Relaxed structures: Ta4GaC3

The amount of Si in Ta4GaC3 was varied, by putting it in place of one Ga atom in cells of 48 and 32 atoms. In each cell the atoms and the lattice relaxed.

Ta4GaC3 (P63/mmc), relaxed in PBEsol:
{"group": "P6_3/mmc", "cell": {"a": 3.12, "c": 23.73}, "sites": [["C", "2a", 0, 0, 0], ["C", "4f", "1/3", "2/3", 0.6092], ["Ga", "2c", "1/3", "2/3", 0.25], ["Ta", "4e", 0, 0, 0.1589], ["Ta", "4f", "1/3", "2/3", 0.0559]]}

Ta4GaC3 (P63/mmc), relaxed in r2SCAN+D3(BJ):
{"group": "P6_3/mmc", "cell": {"a": 3.127, "c": 23.71}, "sites": [["C", "2a", 0, 0, 0], ["C", "4f", "1/3", "2/3", 0.6094], ["Ga", "2c", "1/3", "2/3", 0.25], ["Ta", "4e", 0, 0, 0.1594], ["Ta", "4f", "1/3", "2/3", 0.0561]]}

Ta4GaC3 (P63/mmc), relaxed in HSE06:
{"group": "P6_3/mmc", "cell": {"a": 3.128, "c": 23.842}, "sites": [["C", "2a", 0, 0, 0], ["C", "4f", "1/3", "2/3", 0.6087], ["Ga", "2c", "1/3", "2/3", 0.25], ["Ta", "4e", 0, 0, 0.1583], ["Ta", "4f", "1/3", "2/3", 0.0558]]}

Ta4GaC3 (P63/mmc), relaxed in HSEsol:
{"group": "P6_3/mmc", "cell": {"a": 3.111, "c": 23.683}, "sites": [["C", "2a", 0, 0, 0], ["C", "4f", "1/3", "2/3", 0.609], ["Ga", "2c", "1/3", "2/3", 0.25], ["Ta", "4e", 0, 0, 0.1586], ["Ta", "4f", "1/3", "2/3", 0.0559]]}

Si substituting for Ga in Ta4GaC3 (P63/mmc), 16.7% Si, relaxed in r2SCAN:
{"group": "P-62m", "cell": {"a": 5.439, "c": 23.692}, "sites": [["C", "2e", 0, 0, 0.1415], ["C", "4h", "1/3", "2/3", 0.1415], ["C", "6i", 0, 0.3332, 0.2512], ["C", "6i", 0, 0.665, 0.3609], ["Ga", "2d", "1/3", "2/3", 0.5], ["Ga", "3f", 0, 0.6663, 0], ["Si", "1b", 0, 0, 0.5], ["Ta", "2e", 0, 0, 0.3073], ["Ta", "4h", "1/3", "2/3", 0.3077], ["Ta", "6i", 0, 0.3289, 0.4109], ["Ta", "6i", 0, 0.3333, 0.0916], ["Ta", "6i", 0, 0.6665, 0.1951]]}

Si substituting for Ga in Ta4GaC3 (P63/mmc), 16.7% Si, relaxed in PBEsol:
{"group": "P-62m", "cell": {"a": 5.409, "c": 23.616}, "sites": [["C", "2e", 0, 0, 0.1414], ["C", "4h", "1/3", "2/3", 0.1414], ["C", "6i", 0, 0.3332, 0.2511], ["C", "6i", 0, 0.6652, 0.3608], ["Ga", "2d", "1/3", "2/3", 0.5], ["Ga", "3f", 0, 0.6664, 0], ["Si", "1b", 0, 0, 0.5], ["Ta", "2e", 0, 0, 0.3071], ["Ta", "4h", "1/3", "2/3", 0.3073], ["Ta", "6i", 0, 0.3295, 0.4106], ["Ta", "6i", 0, 0.3333, 0.0917], ["Ta", "6i", 0, 0.6666, 0.1952]]}

Si substituting for Ga in Ta4GaC3 (P63/mmc), 16.7% Si, relaxed in r2SCAN+D3(BJ):
{"group": "P-62m", "cell": {"a": 5.42, "c": 23.591}, "sites": [["C", "2e", 0, 0, 0.1414], ["C", "4h", "1/3", "2/3", 0.1413], ["C", "6i", 0, 0.3332, 0.2512], ["C", "6i", 0, 0.665, 0.361], ["Ga", "2d", "1/3", "2/3", 0.5], ["Ga", "3f", 0, 0.6664, 0], ["Si", "1b", 0, 0, 0.5], ["Ta", "2e", 0, 0, 0.3074], ["Ta", "4h", "1/3", "2/3", 0.3077], ["Ta", "6i", 0, 0.3289, 0.4112], ["Ta", "6i", 0, 0.3333, 0.0912], ["Ta", "6i", 0, 0.6666, 0.1951]]}

Si substituting for Ga in Ta4GaC3 (P63/mmc), 16.7% Si, relaxed in HSE06:
{"group": "P-62m", "cell": {"a": 5.421, "c": 23.722}, "sites": [["C", "2e", 0, 0, 0.1421], ["C", "4h", "1/3", "2/3", 0.1421], ["C", "6i", 0, 0.3332, 0.2513], ["C", "6i", 0, 0.665, 0.3605], ["Ga", "2d", "1/3", "2/3", 0.5], ["Ga", "3f", 0, 0.6662, 0], ["Si", "1b", 0, 0, 0.5], ["Ta", "2e", 0, 0, 0.3072], ["Ta", "4h", "1/3", "2/3", 0.3075], ["Ta", "6i", 0, 0.3291, 0.4103], ["Ta", "6i", 0, 0.3333, 0.0923], ["Ta", "6i", 0, 0.6665, 0.1953]]}

Si substituting for Ga in Ta4GaC3 (P63/mmc), 16.7% Si, relaxed in HSEsol:
{"group": "P-62m", "cell": {"a": 5.393, "c": 23.566}, "sites": [["C", "2e", 0, 0, 0.1418], ["C", "4h", "1/3", "2/3", 0.1418], ["C", "6i", 0, 0.3333, 0.2512], ["C", "6i", 0, 0.6651, 0.3606], ["Ga", "2d", "1/3", "2/3", 0.5], ["Ga", "3f", 0, 0.6663, 0], ["Si", "1b", 0, 0, 0.5], ["Ta", "2e", 0, 0, 0.3072], ["Ta", "4h", "1/3", "2/3", 0.3075], ["Ta", "6i", 0, 0.3293, 0.4104], ["Ta", "6i", 0, 0.3333, 0.092], ["Ta", "6i", 0, 0.6665, 0.1952]]}

Si substituting for Ga in Ta4GaC3 (P63/mmc), 25% Si, relaxed in r2SCAN:
{"group": "P-6m2", "cell": {"a": 3.146, "c": 47.085}, "sites": [["C", "2g", 0, 0, 0.1766], ["C", "2g", 0, 0, 0.3187], ["C", "2h", "1/3", "2/3", 0.0665], ["C", "2h", "1/3", "2/3", 0.4289], ["C", "2i", "2/3", "1/3", 0.1216], ["C", "2i", "2/3", "1/3", 0.3738], ["Ga", "1b", 0, 0, 0.5], ["Ga", "2h", "1/3", "2/3", 0.2476], ["Si", "1a", 0, 0, 0], ["Ta", "2g", 0, 0, 0.0931], ["Ta", "2g", 0, 0, 0.4021], ["Ta", "2h", "1/3", "2/3", 0.1496], ["Ta", "2h", "1/3", "2/3", 0.3455], ["Ta", "2i", "2/3", "1/3", 0.041], ["Ta", "2i", "2/3", "1/3", 0.2019], ["Ta", "2i", "2/3", "1/3", 0.2936], ["Ta", "2i", "2/3", "1/3", 0.4541]]}

Si substituting for Ga in Ta4GaC3 (P63/mmc), 25% Si, relaxed in PBEsol:
{"group": "P-6m2", "cell": {"a": 3.128, "c": 46.979}, "sites": [["C", "2g", 0, 0, 0.1769], ["C", "2g", 0, 0, 0.3189], ["C", "2h", "1/3", "2/3", 0.0668], ["C", "2h", "1/3", "2/3", 0.429], ["C", "2i", "2/3", "1/3", 0.1219], ["C", "2i", "2/3", "1/3", 0.3739], ["Ga", "1b", 0, 0, 0.5], ["Ga", "2h", "1/3", "2/3", 0.2479], ["Si", "1a", 0, 0, 0], ["Ta", "2g", 0, 0, 0.0936], ["Ta", "2g", 0, 0, 0.4021], ["Ta", "2h", "1/3", "2/3", 0.1499], ["Ta", "2h", "1/3", "2/3", 0.3457], ["Ta", "2i", "2/3", "1/3", 0.0415], ["Ta", "2i", "2/3", "1/3", 0.202], ["Ta", "2i", "2/3", "1/3", 0.2938], ["Ta", "2i", "2/3", "1/3", 0.454]]}

Si substituting for Ga in Ta4GaC3 (P63/mmc), 25% Si, relaxed in r2SCAN+D3(BJ):
{"group": "P-6m2", "cell": {"a": 3.136, "c": 46.884}, "sites": [["C", "2g", 0, 0, 0.1767], ["C", "2g", 0, 0, 0.3186], ["C", "2h", "1/3", "2/3", 0.0664], ["C", "2h", "1/3", "2/3", 0.429], ["C", "2i", "2/3", "1/3", 0.1216], ["C", "2i", "2/3", "1/3", 0.3738], ["Ga", "1b", 0, 0, 0.5], ["Ga", "2h", "1/3", "2/3", 0.2477], ["Si", "1a", 0, 0, 0], ["Ta", "2g", 0, 0, 0.0931], ["Ta", "2g", 0, 0, 0.4022], ["Ta", "2h", "1/3", "2/3", 0.1497], ["Ta", "2h", "1/3", "2/3", 0.3455], ["Ta", "2i", "2/3", "1/3", 0.0409], ["Ta", "2i", "2/3", "1/3", 0.202], ["Ta", "2i", "2/3", "1/3", 0.2934], ["Ta", "2i", "2/3", "1/3", 0.4542]]}

Si substituting for Ga in Ta4GaC3 (P63/mmc), 25% Si, relaxed in HSE06:
{"group": "P-6m2", "cell": {"a": 3.136, "c": 47.127}, "sites": [["C", "2g", 0, 0, 0.1761], ["C", "2g", 0, 0, 0.3188], ["C", "2h", "1/3", "2/3", 0.0664], ["C", "2h", "1/3", "2/3", 0.4286], ["C", "2i", "2/3", "1/3", 0.1213], ["C", "2i", "2/3", "1/3", 0.3737], ["Ga", "1b", 0, 0, 0.5], ["Ga", "2h", "1/3", "2/3", 0.2475], ["Si", "1a", 0, 0, 0], ["Ta", "2g", 0, 0, 0.0929], ["Ta", "2g", 0, 0, 0.4019], ["Ta", "2h", "1/3", "2/3", 0.1493], ["Ta", "2h", "1/3", "2/3", 0.3455], ["Ta", "2i", "2/3", "1/3", 0.0411], ["Ta", "2i", "2/3", "1/3", 0.2013], ["Ta", "2i", "2/3", "1/3", 0.2938], ["Ta", "2i", "2/3", "1/3", 0.4536]]}

Si substituting for Ga in Ta4GaC3 (P63/mmc), 25% Si, relaxed in HSEsol:
{"group": "P-6m2", "cell": {"a": 3.119, "c": 46.848}, "sites": [["C", "2g", 0, 0, 0.1764], ["C", "2g", 0, 0, 0.3188], ["C", "2h", "1/3", "2/3", 0.0666], ["C", "2h", "1/3", "2/3", 0.4288], ["C", "2i", "2/3", "1/3", 0.1216], ["C", "2i", "2/3", "1/3", 0.3738], ["Ga", "1b", 0, 0, 0.5], ["Ga", "2h", "1/3", "2/3", 0.2476], ["Si", "1a", 0, 0, 0], ["Ta", "2g", 0, 0, 0.0931], ["Ta", "2g", 0, 0, 0.402], ["Ta", "2h", "1/3", "2/3", 0.1496], ["Ta", "2h", "1/3", "2/3", 0.3456], ["Ta", "2i", "2/3", "1/3", 0.0413], ["Ta", "2i", "2/3", "1/3", 0.2016], ["Ta", "2i", "2/3", "1/3", 0.2938], ["Ta", "2i", "2/3", "1/3", 0.4538]]}
